Relaxed structures: R32 Ni3S2(10-11) on Fm-3m LaN(100)

4 cells of Ni3S2(10-11) on 5 of LaN(100), with [01-1-1] along [01-3]; the film is strained by +4.5% and +3.5% in the plane and −3.8% along its normal. The learned potential PET-MAD placed the film on the substrate, for up to three pairs of terminations. DFT then relaxed up to 6 Å on each side of the interface, with the rest of the substrate held and the rest of the film rigid, and the same atoms of each slab alone.

The interface (45 La, 45 N, 36 Ni and 24 S atoms), relaxed in r2SCAN+rVV10:
150
Lattice="3.7406 7.4812 0 -7.4812 3.7406 0 0 0 48" pbc="T T F"
La -7.479 3.743 7.458
La -3.738 3.743 7.458
La 0.002 3.743 7.458
La -3.738 7.483 7.458
La 0.002 7.484 7.458
N -1.877 1.858 7.551
N -5.617 5.598 7.551
N -1.877 5.598 7.551
N 1.864 5.598 7.551
N -1.877 9.339 7.551
N -0.004 0.003 9.903
N -3.744 3.743 9.903
N -0.004 3.743 9.903
N -3.744 7.484 9.903
N -0.004 7.484 9.903
La -1.868 1.871 9.984
La -5.608 5.611 9.984
La -1.868 5.611 9.984
La 1.873 5.611 9.984
La -1.868 9.352 9.984
La 0 0 12.579
N -1.87 1.87 12.579
La -3.741 3.741 12.579
La 0 3.741 12.579
N -5.611 5.611 12.579
N -1.87 5.611 12.579
N 1.87 5.611 12.579
La -3.741 7.481 12.579
La 0 7.481 12.579
N -1.87 9.351 12.579
N 0 0 15.224
La -1.87 1.87 15.224
N -3.741 3.741 15.224
N 0 3.741 15.224
La -5.611 5.611 15.224
La -1.87 5.611 15.224
La 1.87 5.611 15.224
N -3.741 7.481 15.224
N 0 7.481 15.224
La -1.87 9.351 15.224
La 0 0 17.869
N -1.87 1.87 17.869
La -3.741 3.741 17.869
La 0 3.741 17.869
N -5.611 5.611 17.869
N -1.87 5.611 17.869
N 1.87 5.611 17.869
La -3.741 7.481 17.869
La 0 7.481 17.869
N -1.87 9.351 17.869
N 0 0 20.514
La -1.87 1.87 20.514
N -3.741 3.741 20.514
N 0 3.741 20.514
La -5.611 5.611 20.514
La -1.87 5.611 20.514
La 1.87 5.611 20.514
N -3.741 7.481 20.514
N 0 7.481 20.514
La -1.87 9.351 20.514
La 0 0 23.159
N -1.87 1.87 23.159
La -3.741 3.741 23.159
La 0 3.741 23.159
N -5.611 5.611 23.159
N -1.87 5.611 23.159
N 1.87 5.611 23.159
La -3.741 7.481 23.159
La 0 7.481 23.159
N -1.87 9.351 23.159
La -1.879 1.883 25.784
N -3.741 3.755 25.843
La -5.569 5.613 25.837
La -1.872 5.605 25.834
La 1.843 5.601 25.849
La -1.866 9.35 25.79
N -3.754 11.19 25.811
N 0.025 3.775 25.948
N 0.044 7.446 25.894
N -3.774 7.484 25.922
N -1.818 1.862 28.153
N -1.853 9.287 28.154
N -5.55 5.507 28.271
N -1.911 5.5 28.258
La 3.721 7.458 28.332
La -3.784 3.662 28.514
La -0.067 3.663 28.464
N 1.891 5.647 28.531
La -3.681 7.537 28.487
La 0.059 7.64 28.48
Ni -1.758 5.834 29.999
Ni -5.787 5.518 30.117
Ni 1.829 5.569 30.399
S -7.07 4.11 31.108
S -5.508 7.305 31.171
S 0.08 9.26 31.179
Ni -1.588 7.855 31.558
Ni -1.612 1.039 31.918
Ni -5.434 2.891 32.035
S -1.6 5.756 32.004
Ni -3.629 6.446 32.021
Ni 0.215 4.504 32.081
S 1.488 6.51 32.592
S -0.811 2.784 33.004
Ni -3.098 2.857 33.007
S -4.524 4.678 33.046
Ni -4.899 8.421 32.999
Ni -6.84 4.743 33.12
S -2.758 8.69 33.105
Ni -0.361 6.295 33.675
Ni 1.929 6.254 34.904
Ni -1.732 8.087 34.948
S -3.655 1.987 35.033
Ni 0.115 2.507 34.985
Ni -3.59 4.345 34.974
S -5.534 7.609 35.035
S 0.054 0.132 35.07
S -1.821 5.713 35.14
Ni -1.766 1.076 35.974
Ni -5.506 2.946 35.974
Ni 0.105 4.817 35.974
Ni -3.636 6.687 35.974
S -0.875 2.958 36.879
S -4.616 4.829 36.879
S 0.995 6.699 36.879
S -2.746 8.569 36.879
Ni -3.151 2.946 36.963
Ni -6.892 4.816 36.963
Ni -1.281 6.686 36.963
Ni -5.022 8.557 36.963
Ni 0.079 2.606 38.799
Ni -3.662 4.476 38.799
Ni 1.949 6.347 38.799
Ni -1.792 8.217 38.799
S 0.075 0.195 38.913
S -3.666 2.065 38.913
S 1.945 3.935 38.913
S -1.795 5.806 38.913
Ni -1.742 1.121 39.877
Ni -5.482 2.991 39.877
Ni 0.129 4.862 39.877
Ni -3.612 6.732 39.877
Ni -3.004 3.128 40.681
Ni -6.744 4.998 40.681
Ni -1.133 6.869 40.681
Ni -4.874 8.739 40.681
S -0.805 2.925 40.802
S -4.546 4.795 40.802
S 1.065 6.665 40.802
S -2.676 8.535 40.802

The strained slab of R32 Ni3S2(10-11) alone (36 Ni and 24 S atoms), relaxed in r2SCAN+rVV10:
60
Lattice="3.7406 7.4812 0 -7.4812 3.7406 0 0 0 23.04" pbc="T T F"
S -3.554 2.007 6.654
S -7.295 3.877 6.655
S -1.684 5.747 6.654
S -5.425 7.617 6.655
Ni 0.393 2.398 6.789
Ni -3.347 4.268 6.788
Ni 2.263 6.138 6.789
Ni -1.477 8.009 6.788
Ni -1.658 1.009 7.593
Ni -5.398 2.878 7.593
Ni 0.212 4.749 7.593
Ni -3.528 6.619 7.593
S -0.76 2.846 8.554
S -4.5 4.716 8.553
S 1.11 6.586 8.554
S -2.63 8.456 8.554
Ni -3.034 2.781 8.669
Ni -6.774 4.651 8.669
Ni -1.163 6.522 8.668
Ni -4.904 8.392 8.669
Ni 0.18 2.447 10.52
Ni -3.561 4.317 10.52
Ni 2.05 6.187 10.52
Ni -1.69 8.058 10.52
S -3.613 1.939 10.597
S -7.354 3.809 10.597
S -1.743 5.68 10.597
S -5.483 7.55 10.597
Ni -1.71 1.018 11.522
Ni -5.45 2.889 11.522
Ni 0.161 4.759 11.522
Ni -3.58 6.629 11.522
S -0.819 2.901 12.427
S -4.56 4.771 12.427
S 1.051 6.641 12.427
S -2.69 8.511 12.427
Ni -3.095 2.888 12.512
Ni -6.836 4.758 12.512
Ni -1.225 6.629 12.512
Ni -4.966 8.499 12.512
Ni 0.134 2.548 14.347
Ni -3.606 4.419 14.347
Ni 2.005 6.289 14.347
Ni -1.736 8.159 14.347
S -3.61 2.007 14.462
S -7.35 3.877 14.462
S -1.739 5.748 14.462
S -5.48 7.618 14.462
Ni -1.686 1.063 15.425
Ni -5.426 2.933 15.425
Ni 0.185 4.804 15.425
Ni -3.556 6.674 15.425
Ni -2.948 3.07 16.229
Ni -6.688 4.941 16.229
Ni -1.077 6.811 16.229
Ni -4.818 8.681 16.229
S -0.749 2.867 16.35
S -4.49 4.737 16.35
S 1.121 6.607 16.35
S -2.62 8.478 16.35
